Relaxed structures: P63/mmc MoTe2(0001) on Pnma SnSe(100)

7 cells of MoTe2(0001) on 4 of SnSe(100), with [1-540] along [001]; the film is strained by +1.2% and −1.8% in the plane and +0.3% along its normal. The learned potential PET-MAD placed the film on the substrate, for up to three pairs of terminations. DFT then relaxed up to 6 Å on each side of the interface, with the rest of the substrate held and the rest of the film rigid, and the same atoms of each slab alone.

The interface (28 Mo, 32 Se, 32 Sn and 56 Te atoms), relaxed in r2SCAN+rVV10:
148
Lattice="0 9.2161 0 -8.2244 -4.6081 0 0 0 64" pbc="T T F"
Sn -5.156 -0.482 7.709
Sn -1.044 -0.482 7.709
Sn -5.156 4.126 7.709
Sn -1.044 4.126 7.709
Se -7.212 -2.338 8.014
Se -7.212 2.27 8.014
Se -3.1 2.27 8.014
Se -3.1 6.878 8.014
Se -5.158 -0.033 10.411
Se -1.046 -0.033 10.411
Se -5.158 4.575 10.411
Se -1.046 4.575 10.411
Sn -7.215 -2.798 10.713
Sn -7.215 1.81 10.713
Sn -3.103 1.81 10.713
Sn -3.103 6.418 10.713
Sn -5.14 -1.739 13.473
Sn -5.14 2.869 13.473
Sn -1.028 2.869 13.473
Sn -1.028 7.477 13.473
Se -7.196 0.089 13.809
Se -3.084 0.089 13.809
Se -7.196 4.697 13.809
Se -3.084 4.697 13.809
Se -5.14 -2.216 16.198
Se -5.14 2.393 16.198
Se -1.028 2.393 16.198
Se -1.028 7.001 16.198
Sn -7.196 0.565 16.533
Sn -3.084 0.565 16.533
Sn -7.196 5.173 16.533
Sn -3.084 5.173 16.533
Sn -5.14 -0.565 19.216
Sn -1.028 -0.565 19.216
Sn -5.14 4.043 19.216
Sn -1.028 4.043 19.216
Se -7.196 -2.393 19.552
Se -7.196 2.215 19.552
Se -3.084 2.216 19.552
Se -3.084 6.824 19.552
Se -5.14 -0.089 21.941
Se -1.028 -0.089 21.941
Se -5.14 4.52 21.941
Se -1.028 4.519 21.941
Sn -7.196 -2.869 22.276
Sn -7.196 1.739 22.276
Sn -3.084 1.739 22.276
Sn -3.084 6.347 22.276
Sn -5.115 -1.778 25.03
Sn -5.123 2.822 25.033
Sn -1.007 2.831 25.018
Sn -1.008 7.428 25.044
Se -7.172 0.067 25.308
Se -3.059 0.063 25.332
Se -7.177 4.668 25.33
Se -3.065 4.673 25.305
Se -5.109 -2.222 27.741
Se -5.119 2.385 27.747
Se -1.002 2.401 27.732
Se -1.002 6.979 27.756
Sn -7.177 0.505 28.004
Sn -3.049 0.539 28.021
Sn -7.167 5.145 28.015
Sn -3.07 5.109 27.997
Te -7.594 -1.644 31.359
Te -4.077 -0.979 31.368
Te -6.429 1.66 31.381
Te -2.904 2.312 31.364
Te -5.249 4.941 31.364
Te -1.716 5.602 31.379
Te -0.563 8.899 31.365
Mo -7.202 -3.63 33.161
Mo -6.03 -0.336 33.163
Mo -2.507 0.327 33.165
Mo -4.85 2.96 33.166
Mo -1.322 3.608 33.16
Mo -3.677 6.246 33.162
Mo -0.155 6.915 33.169
Te -7.598 -1.641 34.959
Te -4.077 -0.981 34.96
Te -6.425 1.655 34.962
Te -2.9 2.314 34.962
Te -5.251 4.947 34.961
Te -1.724 5.6 34.959
Te -0.554 8.9 34.963
Te -7.196 -3.642 38.464
Te -6.021 -0.35 38.464
Te -2.496 0.308 38.464
Te -4.846 2.941 38.464
Te -1.321 3.6 38.464
Te -3.671 6.233 38.464
Te -0.146 6.891 38.464
Mo -7.593 -1.656 40.263
Mo -4.069 -0.998 40.263
Mo -6.418 1.636 40.263
Mo -2.893 2.294 40.263
Mo -5.243 4.927 40.263
Mo -1.719 5.585 40.263
Mo -0.544 8.877 40.263
Te -7.196 -3.641 42.063
Te -6.021 -0.35 42.063
Te -2.496 0.309 42.063
Te -4.846 2.942 42.063
Te -1.321 3.6 42.063
Te -3.671 6.233 42.063
Te -0.146 6.892 42.063
Te -7.595 -1.652 45.605
Te -4.07 -0.994 45.605
Te -6.42 1.639 45.605
Te -2.895 2.297 45.605
Te -5.245 4.931 45.605
Te -1.72 5.589 45.605
Te -0.545 8.88 45.605
Mo -7.198 -3.638 47.405
Mo -6.023 -0.346 47.405
Mo -2.499 0.312 47.405
Mo -4.848 2.945 47.405
Mo -1.324 3.604 47.405
Mo -3.674 6.237 47.405
Mo -0.149 6.895 47.405
Te -7.596 -1.653 49.204
Te -4.071 -0.994 49.204
Te -6.421 1.639 49.204
Te -2.896 2.297 49.204
Te -5.246 4.93 49.204
Te -1.721 5.588 49.204
Te -0.546 8.88 49.204
Te -7.187 -3.666 52.7
Te -6.012 -0.375 52.7
Te -2.487 0.284 52.7
Te -4.837 2.917 52.7
Te -1.312 3.575 52.7
Te -3.662 6.208 52.7
Te -0.137 6.867 52.7
Mo -7.586 -1.68 54.498
Mo -4.061 -1.022 54.498
Mo -6.411 1.612 54.498
Mo -2.886 2.27 54.498
Mo -5.236 4.903 54.498
Mo -1.711 5.562 54.498
Mo -0.536 8.853 54.498
Te -7.186 -3.664 56.292
Te -6.011 -0.373 56.292
Te -2.487 0.285 56.292
Te -4.837 2.919 56.292
Te -1.312 3.577 56.292
Te -3.662 6.21 56.292
Te -0.137 6.868 56.292

The strained slab of P63/mmc MoTe2(0001) alone (28 Mo and 56 Te atoms), relaxed in r2SCAN+rVV10:
84
Lattice="0 9.2161 0 -8.2244 -4.6081 0 0 0 38.4" pbc="T T F"
Te -7.586 -1.625 6.75
Te -4.062 -0.966 6.749
Te -6.411 1.666 6.75
Te -2.886 2.325 6.749
Te -5.237 4.958 6.749
Te -1.713 5.615 6.75
Te -0.536 8.907 6.749
Mo -7.191 -3.61 8.542
Mo -6.017 -0.318 8.542
Mo -2.491 0.34 8.541
Mo -4.841 2.973 8.542
Mo -1.317 3.632 8.542
Mo -3.666 6.265 8.541
Mo -0.141 6.922 8.541
Te -7.589 -1.626 10.34
Te -4.062 -0.967 10.338
Te -6.413 1.667 10.339
Te -2.886 2.325 10.339
Te -5.238 4.959 10.339
Te -1.713 5.616 10.338
Te -0.538 8.907 10.338
Te -7.167 -3.636 13.822
Te -5.992 -0.344 13.822
Te -2.468 0.314 13.822
Te -4.817 2.947 13.822
Te -1.293 3.606 13.822
Te -3.643 6.239 13.822
Te -0.118 6.897 13.822
Mo -7.565 -1.65 15.622
Mo -4.04 -0.992 15.622
Mo -6.39 1.641 15.622
Mo -2.865 2.3 15.622
Mo -5.215 4.933 15.622
Mo -1.69 5.591 15.622
Mo -0.515 8.883 15.622
Te -7.167 -3.635 17.421
Te -5.992 -0.344 17.421
Te -2.467 0.314 17.421
Te -4.817 2.948 17.421
Te -1.293 3.606 17.421
Te -3.643 6.239 17.421
Te -0.118 6.897 17.421
Te -7.566 -1.646 20.964
Te -4.042 -0.988 20.964
Te -6.391 1.645 20.964
Te -2.867 2.303 20.964
Te -5.217 4.936 20.964
Te -1.692 5.595 20.964
Te -0.517 8.886 20.964
Mo -7.17 -3.632 22.764
Mo -5.995 -0.34 22.764
Mo -2.47 0.318 22.764
Mo -4.82 2.951 22.764
Mo -1.295 3.61 22.764
Mo -3.645 6.243 22.764
Mo -0.12 6.901 22.764
Te -7.567 -1.647 24.562
Te -4.042 -0.989 24.562
Te -6.392 1.645 24.562
Te -2.867 2.303 24.562
Te -5.217 4.936 24.562
Te -1.692 5.594 24.562
Te -0.517 8.886 24.562
Te -7.158 -3.66 28.058
Te -5.983 -0.369 28.058
Te -2.458 0.29 28.058
Te -4.808 2.923 28.058
Te -1.283 3.581 28.058
Te -3.633 6.214 28.058
Te -0.108 6.872 28.058
Mo -7.557 -1.674 29.856
Mo -4.033 -1.016 29.856
Mo -6.382 1.618 29.856
Mo -2.858 2.276 29.856
Mo -5.208 4.909 29.856
Mo -1.683 5.567 29.856
Mo -0.508 8.859 29.856
Te -7.158 -3.659 31.651
Te -5.983 -0.367 31.651
Te -2.458 0.291 31.651
Te -4.808 2.924 31.651
Te -1.283 3.583 31.651
Te -3.633 6.216 31.651
Te -0.108 6.874 31.651
